Relaxed surfaces of Ba3VSe5 (Pnma)

Miller indices refer to the conventional cell with roughly a = 12.4 Å, b = 9.9 Å, c = 8.9 Å. A slab's termination, or an adsorbate's site, needn't be the most stable one. Unless it was free, the lattice is the bulk crystal's, which may come from another functional.

A (010) slab with H added as an adsorbate (12 Ba, 1 H, 20 Se and 4 V atoms, net moment 1 μB), relaxed in r2SCAN+rVV10 with the first 18 atoms held:
37
Lattice="8.9492 0 0 0 12.3858 0 0 0 25.3539" pbc="T T F"
Se 2.909 0.606 6.902
Se 1.567 6.799 6.902
Ba 3.651 3.884 7.101
Ba 0.823 10.076 7.102
V 1.732 1.15 8.874
Ba 7.978 5.891 8.892
V 2.743 7.343 8.875
Ba 5.447 12.082 8.892
Se 8.666 0.064 8.953
Se 5.958 2.939 9.04
Se 4.759 6.257 8.953
Se 7.465 9.133 9.041
Se 1.224 3.42 9.07
Se 3.25 9.613 9.07
Se 2.865 0.613 10.828
Se 1.61 6.807 10.829
Ba 3.656 3.959 11.319
Ba 0.819 10.152 11.32
Ba 8.029 2.181 11.469
Ba 5.332 8.437 11.533
Se 6.094 11.752 11.962
Se 7.425 5.467 12.052
Se 7.73 8.921 13.739
Se 0.297 0.139 13.822
Se 5.677 2.727 13.782
Se 3.02 9.366 13.829
Se 4.238 6.114 13.898
Ba 3.576 0.14 13.981
V 6.243 4.978 13.993
Ba 0.97 6.636 13.974
V 7.231 11.26 13.987
Se 1.706 3.144 14.137
H 2.598 4.226 14.629
Ba 5.406 8.495 15.763
Ba 7.928 2.114 15.898
Se 7.439 5.481 15.957
Se 6.053 11.738 16.074

A (010) slab with H added as an adsorbate (12 Ba, 1 H, 20 Se and 4 V atoms, net moment 1 μB), relaxed in r2SCAN+rVV10 with the first 18 atoms held:
37
Lattice="8.9492 0 0 0 12.3858 0 0 0 25.3539" pbc="T T F"
Se 2.909 0.606 6.902
Se 1.567 6.799 6.902
Ba 3.651 3.884 7.101
Ba 0.823 10.076 7.102
V 1.732 1.15 8.874
Ba 7.978 5.891 8.892
V 2.743 7.343 8.875
Ba 5.447 12.082 8.892
Se 8.666 0.064 8.953
Se 5.958 2.939 9.04
Se 4.759 6.257 8.953
Se 7.465 9.133 9.041
Se 1.224 3.42 9.07
Se 3.25 9.613 9.07
Se 2.865 0.613 10.828
Se 1.61 6.807 10.829
Ba 3.656 3.959 11.319
Ba 0.819 10.152 11.32
Ba 8.082 2.262 11.52
Ba 5.377 8.445 11.523
Se 6.112 11.776 12.016
Se 7.051 5.558 12.077
Se 5.698 2.884 13.734
Se 1.438 3.255 13.747
Se 3.014 9.369 13.693
H 5.719 6.851 13.785
Se 7.762 9.002 13.843
Ba 3.535 0.33 13.931
Ba 0.902 6.487 13.899
Se 0.31 12.34 13.88
V 7.241 11.256 13.985
V 5.947 5.261 14.231
Se 3.833 5.573 14.999
Ba 8.063 2.282 15.692
Ba 5.191 8.505 15.691
Se 6.033 11.828 15.929
Se 7.388 5.558 15.982

A (010) slab with H added as an adsorbate (12 Ba, 1 H, 20 Se and 4 V atoms, net moment 1 μB), relaxed in r2SCAN+rVV10 with the first 18 atoms held:
37
Lattice="8.9492 0 0 0 12.3858 0 0 0 25.3539" pbc="T T F"
Se 2.909 0.606 6.902
Se 1.567 6.799 6.902
Ba 3.651 3.884 7.101
Ba 0.823 10.076 7.102
V 1.732 1.15 8.874
Ba 7.978 5.891 8.892
V 2.743 7.343 8.875
Ba 5.447 12.082 8.892
Se 8.666 0.064 8.953
Se 5.958 2.939 9.04
Se 4.759 6.257 8.953
Se 7.465 9.133 9.041
Se 1.224 3.42 9.07
Se 3.25 9.613 9.07
Se 2.865 0.613 10.828
Se 1.61 6.807 10.829
Ba 3.656 3.959 11.319
Ba 0.819 10.152 11.32
Ba 8.13 2.218 11.549
Ba 5.269 8.422 11.508
Se 7.368 5.565 12.003
Se 6.127 11.717 12.168
Se 7.753 8.896 13.524
Se 5.697 2.806 13.728
Se 1.462 3.221 13.804
Se 3.02 9.472 13.816
V 6.217 5.063 13.946
Se 4.196 6.142 13.864
Ba 3.524 0.341 13.967
Ba 0.98 6.505 13.968
Se 0.284 12.245 14.048
V 7.254 11.176 14.158
H 7.079 10.164 15.38
Ba 5.379 8.49 15.68
Ba 8.066 2.36 15.776
Se 7.373 5.61 15.941
Se 6.011 12.134 15.984

A (010) slab with H added as an adsorbate (12 Ba, 1 H, 20 Se and 4 V atoms, net moment 1 μB), relaxed in r2SCAN+rVV10 with the first 18 atoms held:
37
Lattice="8.9492 0 0 0 12.3858 0 0 0 25.3539" pbc="T T F"
Se 2.909 0.606 6.902
Se 1.567 6.799 6.902
Ba 3.651 3.884 7.101
Ba 0.823 10.076 7.102
V 1.732 1.15 8.874
Ba 7.978 5.891 8.892
V 2.743 7.343 8.875
Ba 5.447 12.082 8.892
Se 8.666 0.064 8.953
Se 5.958 2.939 9.04
Se 4.759 6.257 8.953
Se 7.465 9.133 9.041
Se 1.224 3.42 9.07
Se 3.25 9.613 9.07
Se 2.865 0.613 10.828
Se 1.61 6.807 10.829
Ba 3.656 3.959 11.319
Ba 0.819 10.152 11.32
Ba 8.073 2.314 11.505
Ba 5.205 8.383 11.548
Se 7.285 5.622 12.038
Se 5.843 11.757 12.1
Se 1.445 3.332 13.599
Se 0.103 12.336 13.685
Se 7.619 9.013 13.756
Se 5.764 2.737 13.889
Se 4.189 6.094 13.924
Ba 0.97 6.518 13.936
Se 2.907 9.466 13.854
V 7.109 11.243 13.899
V 6.225 5.004 14.026
Ba 3.271 0.474 14.293
Ba 5.196 8.453 15.772
Ba 8.52 2.282 15.86
Se 7.417 5.664 15.938
Se 6.09 11.7 15.894
H 1.732 1.066 16.307

A (010) slab with H added as an adsorbate (12 Ba, 1 H, 20 Se and 4 V atoms, net moment 1 μB), relaxed in r2SCAN+rVV10 with the first 18 atoms held:
37
Lattice="8.9492 0 0 0 12.3858 0 0 0 25.3539" pbc="T T F"
Se 2.909 0.606 6.902
Se 1.567 6.799 6.902
Ba 3.651 3.884 7.101
Ba 0.823 10.076 7.102
V 1.732 1.15 8.874
Ba 7.978 5.891 8.892
V 2.743 7.343 8.875
Ba 5.447 12.082 8.892
Se 8.666 0.064 8.953
Se 5.958 2.939 9.04
Se 4.759 6.257 8.953
Se 7.465 9.133 9.041
Se 1.224 3.42 9.07
Se 3.25 9.613 9.07
Se 2.865 0.613 10.828
Se 1.61 6.807 10.829
Ba 3.656 3.959 11.319
Ba 0.819 10.152 11.32
Ba 8.113 2.294 11.525
Ba 5.227 8.403 11.53
Se 7.298 5.558 12.012
Se 6.26 11.676 12.05
Se 7.511 8.763 13.733
Se 0.295 0.262 13.797
Se 5.713 2.767 13.824
Se 1.54 3.343 13.814
Se 2.941 9.465 13.84
Ba 3.607 0.256 13.924
Se 4.149 6.097 13.918
V 6.181 5.053 13.986
Ba 0.948 6.522 13.959
V 7.459 11.136 13.995
H 8.905 10.48 14.086
Ba 8.184 2.403 15.763
Ba 5.238 8.459 15.765
Se 6.293 11.658 15.942
Se 7.358 5.609 15.96

A (010) slab (12 Ba, 20 Se and 4 V atoms), relaxed in r2SCAN+rVV10 with the first 18 atoms held:
36
Lattice="8.9492 0 0 0 12.3858 0 0 0 25.3539" pbc="T T F"
Se 2.909 0.606 6.902
Se 1.567 6.799 6.902
Ba 3.651 3.884 7.101
Ba 0.823 10.076 7.102
V 1.732 1.15 8.874
Ba 7.978 5.891 8.892
V 2.743 7.343 8.875
Ba 5.447 12.082 8.892
Se 8.666 0.064 8.953
Se 5.958 2.939 9.04
Se 4.759 6.257 8.953
Se 7.465 9.133 9.041
Se 1.224 3.42 9.07
Se 3.25 9.613 9.07
Se 2.865 0.613 10.828
Se 1.61 6.807 10.829
Ba 3.656 3.959 11.319
Ba 0.819 10.152 11.32
Ba 8.124 2.234 11.533
Ba 5.291 8.425 11.536
Se 7.34 5.578 12.027
Se 6.089 11.771 12.025
Se 5.696 2.772 13.785
Se 1.476 3.256 13.818
Se 7.722 8.964 13.784
Se 2.987 9.442 13.814
Se 4.194 6.128 13.906
Se 0.287 12.32 13.905
Ba 3.508 0.295 13.962
V 6.207 5.041 13.982
Ba 0.976 6.504 13.963
V 7.219 11.235 13.981
Ba 8.12 2.305 15.754
Ba 5.296 8.507 15.754
Se 7.387 5.586 15.953
Se 6.043 11.779 15.956
